Relaxed structures from a DFT study of the etch step (*Si)GeF3 + H(g) → *Si• + GeHF3(g) (H• breaking the last Ge-Si back bond, from the Ge side; once the site has reacted with 2 F2) on Si0.5Ge0.5(100)-(2×1), with one F on each dimer atom

They can include metastable forms and reference structures, such as a clean host or a free molecule. Learned potentials proposed many of the starting structures, and made any amorphous part.

A slab (12 F, 28 Ge, 17 H and 28 Si atoms, net moment 1 μB), relaxed in r2SCAN+rVV10 with the first 32 atoms held:
85
Lattice="11.0667 0 0 0 11.0667 0 0 0 25" pbc="T T F"
H 3.6 0.84 6.01
H 9.12 0.84 6.01
H 4.7 1.92 6.02
H 10.26 1.95 6.04
H 0.81 3.58 6.04
H 6.37 3.6 6.02
H 1.93 4.68 6.03
H 7.48 4.72 6.05
H 9.13 6.33 6.04
H 3.58 6.37 6
H 4.72 7.49 6.04
H 10.24 7.5 6.04
H 0.83 9.1 6.05
H 6.34 9.12 6.04
H 1.93 10.23 6.02
H 7.47 10.22 6.02
Ge 2.77 0 6.96
Ge 8.3 0 6.96
Si 0 2.77 6.96
Ge 5.53 2.77 6.96
Ge 2.77 5.53 6.96
Si 8.3 5.53 6.96
Si 0 8.3 6.96
Si 5.53 8.3 6.96
Si 1.38 1.38 8.34
Ge 6.92 1.38 8.34
Si 4.15 4.15 8.34
Ge 9.68 4.15 8.34
Si 1.38 6.92 8.34
Si 6.92 6.92 8.34
Ge 4.15 9.68 8.34
Ge 9.68 9.68 8.34
Si 2.725 2.803 9.672
Si 0.042 5.515 9.699
Ge 5.556 5.522 9.722
Ge 2.749 8.279 9.712
Si 8.254 8.303 9.688
Si 5.546 11.047 9.716
Ge 0.001 0.032 9.753
Ge 8.318 2.759 9.807
Ge 4.132 1.399 10.997
Ge 9.682 6.929 10.995
Si 1.438 9.714 11.043
Si 1.351 4.12 11.115
Si 6.963 4.215 11.139
Si 9.689 1.358 11.204
Ge 4.131 6.896 11.157
Ge 6.886 9.643 11.164
Ge 0.042 8.335 12.349
Ge 5.545 2.787 12.405
Si 2.788 11.059 12.383
Si 0.001 2.738 12.518
Si 8.353 5.618 12.466
Ge 2.714 5.497 12.574
Si 5.455 8.283 12.577
Ge 8.318 11.021 12.636
Si 1.404 1.296 13.784
Si 6.787 6.774 13.824
Ge 6.818 1.376 13.947
Ge 4.122 4.051 13.948
Ge 9.663 4.176 13.865
Ge 1.316 6.982 13.924
Si 9.872 9.658 13.86
Si 4.098 9.75 13.866
F 9.294 8.429 14.778
Si 4.994 0.428 15.142
Ge 3.225 2.118 15.093
Ge 7.747 3.291 15.107
Si 5.952 4.981 15.101
Ge 2.245 8.898 15.121
Si 0.511 10.65 15.1
Si 0.003 5.505 15.233
F 7.32 9.862 15.462
Ge 7.036 8.157 15.746
F 1.037 4.524 15.937
F 5.357 8.283 16.185
F 10.225 6.225 16.357
F 0.113 0.037 16.573
F 5.697 5.455 16.603
F 5.261 0.132 16.678
F 2.783 2.443 16.743
F 8.221 2.963 16.749
F 2.587 8.491 16.773
F 7.868 7.816 17.188
H 5.152 9.145 18.845

A slab (9 F, 27 Ge, 16 H and 28 Si atoms, net moment 1 μB), relaxed in r2SCAN+rVV10 with the first 32 atoms held:
80
Lattice="11.0667 0 0 0 11.0667 0 0 0 25" pbc="T T F"
H 3.6 0.84 6.01
H 9.12 0.84 6.01
H 4.7 1.92 6.02
H 10.26 1.95 6.04
H 0.81 3.58 6.04
H 6.37 3.6 6.02
H 1.93 4.68 6.03
H 7.48 4.72 6.05
H 9.13 6.33 6.04
H 3.58 6.37 6
H 4.72 7.49 6.04
H 10.24 7.5 6.04
H 0.83 9.1 6.05
H 6.34 9.12 6.04
H 1.93 10.23 6.02
H 7.47 10.22 6.02
Ge 2.77 0 6.96
Ge 8.3 0 6.96
Si 0 2.77 6.96
Ge 5.53 2.77 6.96
Ge 2.77 5.53 6.96
Si 8.3 5.53 6.96
Si 0 8.3 6.96
Si 5.53 8.3 6.96
Si 1.38 1.38 8.34
Ge 6.92 1.38 8.34
Si 4.15 4.15 8.34
Ge 9.68 4.15 8.34
Si 1.38 6.92 8.34
Si 6.92 6.92 8.34
Ge 4.15 9.68 8.34
Ge 9.68 9.68 8.34
Si 2.726 2.804 9.67
Si 0.048 5.517 9.7
Ge 5.552 5.525 9.721
Ge 2.736 8.286 9.739
Si 8.26 8.304 9.687
Si 5.547 11.05 9.714
Ge 0.006 0.024 9.756
Ge 8.324 2.749 9.782
Ge 4.121 1.392 10.996
Ge 9.665 6.904 10.993
Si 1.374 4.132 11.119
Si 6.951 4.173 11.095
Si 1.379 9.685 11.096
Si 9.718 1.394 11.18
Ge 4.163 6.918 11.178
Ge 6.91 9.671 11.156
Ge 5.53 2.792 12.403
Si 8.307 5.568 12.409
Ge 11.014 8.309 12.433
Si 2.77 11.055 12.373
Si 0.029 2.75 12.523
Ge 8.343 0.021 12.595
Ge 2.744 5.507 12.582
Si 5.529 8.299 12.596
Si 1.434 1.31 13.803
Ge 9.663 4.188 13.834
Si 6.889 6.804 13.792
Si 4.116 9.758 13.823
Ge 6.84 1.41 13.937
Ge 1.323 6.969 13.935
Si 9.778 9.71 13.914
Ge 4.204 4.121 13.976
F 8.869 8.815 14.904
Si 5.018 0.427 15.106
Ge 3.273 2.162 15.103
Ge 7.766 3.33 15.115
Si 6.049 5.103 15.143
Ge 2.266 8.903 15.088
Si 0.513 10.649 15.101
Si 11.026 5.533 15.23
F 0.921 4.56 16.04
F 10.134 6.33 16.268
F 0.156 0.018 16.592
F 5.691 5.526 16.635
F 5.383 11.063 16.596
F 8.261 2.948 16.743
F 2.736 8.504 16.719
F 2.822 2.449 16.759

A molecule (3 F, 1 Ge and 1 H atoms), relaxed in r2SCAN+rVV10:
5
pbc="F F F"
Ge 0.044 -0.671 -1.012
F 1.092 -1.463 0.133
F 0.454 1.392 0.124
F -1.277 -0.366 0.165
H -0.314 1.108 0.59

A molecule (3 F, 1 Ge and 1 H atoms), relaxed in r2SCAN+rVV10:
5
pbc="F F F"
Ge -0.055 -0.055 0.054
F 0.959 0.96 0.972
F 0.976 -0.948 -0.967
F -0.95 0.974 -0.967
H -0.93 -0.932 0.908
